Relaxed surfaces of Mo6Si7Co5 (Cmcm)

Miller indices refer to the conventional cell with roughly a = 4.8 Å, b = 8.0 Å, c = 23.1 Å. A slab's termination, or an adsorbate's site, needn't be the most stable one. Unless it was free, the lattice is the bulk crystal's, which may come from another functional.

A (001) slab (10 Co, 12 Mo and 14 Si atoms), relaxed in r2SCAN with the first 20 atoms held:
36
Lattice="4.633 0 0 -2.1925 4.0814 0 0 0 36.1967" pbc="T T F"
Mo 0.076 2.725 12.557
Si 0 0 13.052
Mo 2.364 1.357 13.547
Co 0.116 1.326 14.948
Co 1.327 3.351 14.948
Si -0.912 3.316 14.956
Mo 2.333 1.376 16.401
Si 4.547 0.052 16.793
Mo 0.127 2.694 17.383
Si 1.3 0.642 18.814
Co 3.611 0.611 18.814
Si 2.49 2.632 18.814
Mo 0.127 2.694 20.245
Si 4.547 0.052 20.835
Mo 2.333 1.376 21.226
Co 0.116 1.326 22.679
Si -0.912 3.316 22.672
Co 1.327 3.351 22.679
Mo 2.364 1.357 24.08
Si 0 0 24.576
Si -0.048 1.439 7.29
Si 1.15 3.443 7.29
Co -1.169 3.47 7.409
Mo 2.333 1.375 8.735
Si -2.141 4.051 9.3
Mo 0.086 2.719 9.746
Si 3.355 0.764 11.148
Co 1.121 0.724 11.152
Co 2.333 2.751 11.152
Mo 0.086 2.719 25.081
Co 1.116 0.721 26.477
Si 3.384 0.747 26.487
Co 2.333 2.757 26.477
Mo 0.075 2.725 27.899
Si -2.159 4.061 28.506
Mo 2.349 1.366 28.688

A (110) slab (30 Co, 36 Mo and 42 Si atoms), relaxed in r2SCAN:
108
Lattice="4.633 0 0 0 23.0477 0 0 0 26.8241" pbc="T T F"
Si 4.625 3.635 7.508
Si 0.017 7.696 7.452
Si 0.119 11.592 7.472
Si 1.315 5.675 7.72
Co 3.656 5.696 7.912
Co 1.192 13.476 8.005
Si 3.502 13.605 8.072
Co 1.216 21.335 8.065
Si 3.543 21.054 8.167
Co 0.109 9.632 8.474
Co 0.124 1.702 8.599
Si 4.537 17.331 8.551
Mo 2.344 3.35 8.738
Mo 2.332 8.098 8.688
Mo 2.405 11.116 8.691
Mo 2.298 15.891 8.822
Mo 2.308 18.768 8.849
Mo 2.381 0.406 8.851
Si 2.45 5.736 9.824
Mo 0.144 4.309 10.031
Mo 0.145 7.154 10.004
Mo 0.102 12.059 10.032
Co 2.336 13.442 10.034
Mo 0.11 14.956 9.963
Mo 0.118 19.654 10.021
Co 2.318 21.154 10.108
Mo 0.102 22.535 10.086
Si 3.732 9.628 10.496
Co 1.326 1.864 10.646
Si 3.733 1.894 10.593
Co 1.334 9.629 10.553
Si 1.104 17.306 10.672
Co 3.468 17.304 10.807
Si 2.451 11.535 11.345
Si 2.522 15.298 11.339
Si 2.372 3.74 11.404
Si 2.379 7.772 11.359
Si 2.522 19.297 11.387
Si 2.46 23.041 11.464
Co 1.423 5.759 11.97
Si 3.727 5.759 12.006
Co 3.549 13.446 12.097
Si 1.157 13.454 12.121
Si 1.148 21.134 12.192
Co 3.543 21.139 12.168
Co 2.556 9.625 12.623
Co 2.554 1.913 12.702
Mo 0.146 3.347 12.745
Mo 0.149 8.187 12.682
Mo 0.167 11.031 12.666
Mo 0.171 0.494 12.76
Mo 0.133 15.864 12.761
Si 2.379 17.289 12.827
Mo 0.134 18.724 12.789
Si 0.309 5.765 13.997
Mo 2.555 7.201 14.035
Mo 2.556 4.34 14.063
Mo 2.517 12.018 14.064
Co 0.135 13.437 14.122
Mo 2.542 14.871 14.079
Mo 2.539 19.711 14.142
Co 0.132 21.149 14.201
Mo 2.521 22.555 14.158
Si 1.54 9.611 14.632
Si 1.531 1.93 14.703
Co 3.773 1.922 14.727
Co 3.779 9.615 14.656
Si 3.595 17.283 14.818
Co 1.265 17.283 14.854
Si 0.166 7.773 15.437
Si 0.229 11.517 15.36
Si 0.317 15.264 15.42
Si 0.238 0.011 15.479
Si 0.167 3.774 15.485
Si 0.309 19.296 15.465
Co 3.853 5.78 16.017
Si 1.585 5.782 16.152
Co 1.362 13.388 16.178
Si 3.588 13.418 16.231
Co 1.354 21.153 16.271
Si 3.589 21.152 16.328
Co 0.37 9.63 16.716
Mo 2.586 11.011 16.738
Mo 2.586 0.535 16.792
Co 0.353 1.918 16.79
Mo 2.571 8.131 16.803
Mo 2.545 15.832 16.793
Mo 2.544 18.678 16.82
Mo 2.579 3.432 16.861
Si 0.239 17.26 17
Mo 0.39 4.367 18.002
Mo 0.38 7.244 17.975
Mo 0.307 11.93 17.973
Mo 0.344 14.874 18.086
Mo 0.356 19.622 18.136
Mo 0.283 22.64 18.133
Co 2.565 13.226 18.225
Si 2.785 5.807 18.273
Co 2.58 21.156 18.35
Si 3.778 9.53 18.658
Co 1.496 1.952 18.819
Si 3.82 2.081 18.752
Co 1.473 9.811 18.759
Co 3.666 17.22 18.912
Si 1.373 17.198 19.104
Si 2.696 15.159 19.316
Si 2.57 0.068 19.352
Si 2.671 19.22 19.372

A (111) slab (30 Co, 36 Mo and 42 Si atoms), relaxed in r2SCAN with the first 39 atoms held:
108
Lattice="4.633 0 0 2.1925 23.4063 0 0 0 26.5248" pbc="T T F"
Mo 4.76 6.613 11.197
Si 4.633 22.695 11.309
Mo 2.313 15.37 11.421
Si 4.583 16.768 11.731
Si 3.352 20.686 11.731
Co 5.746 20.7 11.697
Mo 2.313 18.188 11.92
Si 2.354 2.963 12.012
Mo 4.709 11.36 12.069
Si 3.721 8.894 12.232
Co 1.327 8.895 12.269
Co 2.324 12.734 12.343
Mo 4.741 14.174 12.548
Si 2.354 6.943 12.717
Mo 2.364 22.946 12.731
Co 2.557 0.925 12.946
Co 1.418 4.855 12.915
Si 3.741 4.85 12.946
Mo 4.773 2.347 13.247
Si 2.44 10.636 13.318
Mo 4.741 18.925 13.389
Co 3.463 16.416 13.721
Si 5.773 16.421 13.691
Co 2.324 20.347 13.691
Si 2.527 14.328 13.92
Mo 4.709 21.732 13.905
Mo 4.773 7.098 14.089
Co 2.557 8.537 14.294
Si 1.16 12.377 14.404
Co 3.554 12.376 14.368
Mo 4.805 9.911 14.568
Si 2.527 18.308 14.625
Mo 2.568 3.083 14.717
Si 1.529 0.585 14.906
Co 3.768 0.571 14.939
Si 4.931 4.503 14.905
Mo 2.568 5.901 15.216
Si 2.44 21.983 15.328
Mo 4.754 14.658 15.439
Si 2.076 17.464 7.512
Si 2.309 23.309 7.475
Mo 4.477 16.114 7.663
Si 5.69 21.24 7.709
Co 3.38 21.368 7.668
Mo 4.493 18.87 8.047
Si 4.641 3.682 8.134
Si 1.367 9.526 8.21
Co 3.597 9.671 8.23
Mo 2.403 12.125 8.269
Co 4.493 13.486 8.315
Mo 2.272 14.969 8.6
Si 1.301 5.616 8.741
Si 4.529 7.633 8.697
Mo 2.4 0.17 8.775
Co 4.737 1.623 8.839
Co 3.631 5.552 8.923
Si 4.722 11.342 9.245
Mo 2.325 3.092 9.313
Mo 2.291 19.584 9.351
Si 3.266 17.162 9.631
Co 4.527 21.059 9.673
Co 5.64 17.15 9.758
Si 4.7 15.061 9.941
Mo 2.289 22.404 9.921
Mo 2.328 7.832 10.026
Co 4.741 9.273 10.293
Co 5.756 13.105 10.333
Si 3.397 13.088 10.422
Mo 2.394 10.637 10.518
Si 4.705 19.012 10.637
Mo 4.775 3.799 10.745
Si 3.732 1.303 10.841
Si 2.444 5.247 10.815
Co 1.331 1.276 10.889
Co 3.558 20.007 15.733
Si 2.441 16.029 15.829
Si 5.784 19.959 15.78
Mo 4.738 17.489 15.894
Si 4.803 2.256 16.001
Mo 2.487 10.638 16.12
Si 1.483 8.184 16.215
Co 3.757 8.166 16.306
Co 4.772 12.006 16.346
Mo 2.55 13.454 16.61
Si 4.816 6.209 16.697
Mo 4.78 22.241 16.739
Co 3.877 4.116 16.885
Co 0.377 0.213 16.958
Si 1.614 4.097 17.009
Mo 2.578 1.686 17.289
Mo 2.544 18.194 17.322
Si 4.793 9.934 17.394
Co 5.876 15.752 17.718
Co 4.759 19.791 17.778
Mo 2.498 21.114 17.785
Si 4.978 13.663 17.939
Si 3.589 15.707 17.911
Mo 2.609 6.289 18.039
Co 5.025 7.785 18.32
Mo 2.477 9.15 18.366
Co 1.282 11.615 18.405
Si 3.513 11.755 18.423
Si 4.896 17.688 18.491
Mo 0.379 2.367 18.587
Co 3.678 23.078 18.93
Si 5.98 23.386 18.88
Mo 5.032 5.141 18.971
Si 2.801 3.783 19.121

A (130) slab (50 Co, 60 Mo and 70 Si atoms), relaxed in r2SCAN:
180
Lattice="8.1665 0 0 0 23.0477 0 0 0 26.0231" pbc="T T F"
Co 7.01 13.416 7.434
Si 0.195 15.14 7.393
Si 0.195 19.431 7.393
Co 7.01 21.156 7.434
Si 3.418 13.448 7.478
Co 0.55 17.286 7.476
Si 4.357 17.286 7.455
Si 3.418 21.124 7.478
Si 4.454 1.929 7.896
Si 4.454 9.595 7.896
Si 1.176 5.762 8.221
Si 8.047 0.029 8.299
Si 8.047 11.495 8.299
Co 1.235 13.405 8.342
Co 1.235 21.166 8.342
Co 6.586 1.875 8.431
Si 7.956 3.737 8.396
Si 7.956 7.787 8.396
Co 6.586 9.649 8.431
Mo 5.337 14.916 8.389
Si 6.583 17.286 8.365
Mo 5.337 19.656 8.389
Mo 2.567 0.404 8.494
Mo 2.549 3.4 8.527
Mo 2.549 8.124 8.527
Mo 2.567 11.12 8.494
Mo 5.342 11.962 8.526
Mo 2.547 15.835 8.516
Mo 2.547 18.737 8.516
Mo 5.342 22.609 8.526
Mo 5.304 4.236 8.577
Mo 5.304 7.287 8.577
Si 3.306 5.762 9.195
Co 0.615 1.886 9.405
Co 7.423 5.762 9.448
Co 0.615 9.638 9.405
Si 7.409 13.564 9.633
Si 0.482 17.286 9.646
Si 7.409 21.007 9.633
Co 3.231 13.431 9.674
Co 3.231 21.141 9.674
Co 4.602 17.286 9.781
Si 4.07 0.122 10.632
Co 2.629 1.883 10.649
Mo 1.309 4.331 10.645
Si 5.391 5.762 10.596
Mo 1.309 7.193 10.645
Co 2.629 9.641 10.649
Si 4.07 11.402 10.632
Si 4.072 15.271 10.633
Si 4.072 19.301 10.633
Mo 6.745 0.471 10.668
Mo 6.735 3.322 10.698
Si 4.01 3.644 10.668
Si 4.01 7.879 10.668
Mo 6.735 8.202 10.698
Mo 6.745 11.053 10.668
Mo 1.288 12.027 10.688
Co 5.38 13.428 10.734
Mo 1.29 14.891 10.69
Mo 1.29 19.681 10.69
Co 5.38 21.143 10.734
Mo 1.288 22.545 10.688
Mo 6.702 15.866 10.782
Si 2.541 17.286 10.781
Mo 6.702 18.705 10.782
Si 0.692 1.897 11.675
Co 3.432 5.762 11.687
Si 7.439 5.762 11.706
Si 0.692 9.627 11.675
Co 4.757 1.892 11.846
Co 4.757 9.632 11.846
Co 7.4 13.427 11.911
Co 7.4 21.145 11.911
Si 3.316 13.387 11.979
Co 0.574 17.286 12.019
Si 4.67 17.286 12.037
Si 3.316 21.185 11.979
Si 1.45 5.762 12.893
Si 0.05 15.259 12.948
Si 0.05 19.313 12.948
Si 0 0 13.012
Mo 2.71 0.506 13.007
Co 6.828 1.883 12.957
Mo 2.722 3.358 12.993
Mo 5.46 4.32 12.969
Mo 5.46 7.204 12.969
Mo 2.722 8.166 12.993
Co 6.828 9.641 12.957
Mo 2.71 11.018 13.007
Si 0 11.524 13.012
Mo 5.456 12.03 13.016
Mo 5.444 14.882 13.03
Mo 5.444 19.689 13.03
Mo 5.456 22.542 13.016
Si 8.116 3.735 13.076
Si 8.116 7.789 13.076
Co 1.338 13.407 13.066
Mo 2.707 15.844 13.054
Si 6.717 17.286 13.131
Mo 2.707 18.728 13.054
Co 1.338 21.164 13.066
Si 4.85 1.863 14.044
Si 3.497 5.762 13.986
Co 7.593 5.762 14.004
Si 4.85 9.661 14.044
Co 0.766 1.903 14.112
Co 0.766 9.621 14.112
Co 3.409 13.416 14.178
Co 3.409 21.156 14.178
Si 7.474 13.421 14.348
Si 0.727 17.286 14.317
Co 4.734 17.286 14.336
Si 7.474 21.151 14.348
Mo 1.465 4.342 15.241
Si 5.626 5.762 15.242
Mo 1.465 7.182 15.241
Mo 6.879 0.503 15.335
Co 2.787 1.904 15.289
Mo 6.877 3.367 15.333
Mo 6.877 8.157 15.333
Co 2.787 9.619 15.289
Mo 6.879 11.021 15.335
Mo 1.431 14.845 15.325
Mo 1.431 19.726 15.325
Si 4.095 3.747 15.391
Si 4.095 7.777 15.391
Si 4.097 11.646 15.391
Mo 1.422 11.995 15.355
Co 5.537 13.407 15.374
Si 4.156 15.168 15.355
Mo 6.858 15.855 15.379
Si 2.776 17.286 15.427
Mo 6.858 18.717 15.379
Si 4.156 19.403 15.355
Co 5.537 21.165 15.374
Mo 1.422 22.576 15.355
Si 4.097 22.925 15.391
Co 3.564 5.762 16.243
Co 4.936 1.907 16.349
Co 4.936 9.617 16.349
Si 0.757 2.04 16.39
Si 7.685 5.762 16.377
Si 0.757 9.483 16.39
Co 7.551 13.409 16.618
Co 0.744 17.286 16.576
Co 7.551 21.162 16.618
Si 4.861 17.286 16.828
Mo 2.863 15.76 17.446
Mo 2.863 18.811 17.446
Mo 2.825 0.438 17.497
Mo 5.62 4.311 17.507
Mo 5.62 7.213 17.507
Mo 2.825 11.085 17.497
Mo 5.599 11.928 17.529
Mo 5.618 14.924 17.496
Mo 5.618 19.648 17.496
Mo 5.599 22.644 17.529
Mo 2.829 3.392 17.634
Mo 2.829 8.132 17.634
Co 1.581 13.399 17.592
Si 0.211 15.261 17.627
Si 0.211 19.311 17.627
Co 1.581 21.173 17.592
Co 6.932 1.881 17.682
Si 1.583 5.762 17.658
Co 6.932 9.642 17.682
Si 0.119 11.553 17.724
Si 0.119 23.019 17.724
Si 6.99 17.286 17.802
Si 3.713 13.453 18.127
Si 3.713 21.119 18.127
Si 4.748 1.924 18.545
Co 7.617 5.762 18.547
Si 4.748 9.6 18.545
Co 1.157 1.892 18.59
Si 7.971 3.617 18.63
Si 3.81 5.762 18.568
Si 7.971 7.907 18.63
Co 1.157 9.632 18.59
